Relaxed crystal structures

Tm3Sb (P42/n), relaxed in r2SCAN:
{"group": "P4_2/n", "origin": 2, "cell": {"a": 12.158, "c": 6.088}, "sites": [["Tm", "8g", 0.0345, 0.5734, 0.2338], ["Tm", "8g", 0.1047, 0.2197, 0.0378], ["Tm", "8g", 0.1414, 0.6659, 0.7124], ["Sb", "8g", 0.0505, 0.2083, 0.5421]]}

Tm3Sb (P42/n), relaxed in PBEsol:
{"group": "P4_2/n", "origin": 2, "cell": {"a": 12.02, "c": 6.008}, "sites": [["Tm", "8g", 0.0359, 0.5765, 0.2337], ["Tm", "8g", 0.1048, 0.2186, 0.0358], ["Tm", "8g", 0.1414, 0.6667, 0.7134], ["Sb", "8g", 0.0506, 0.207, 0.5403]]}
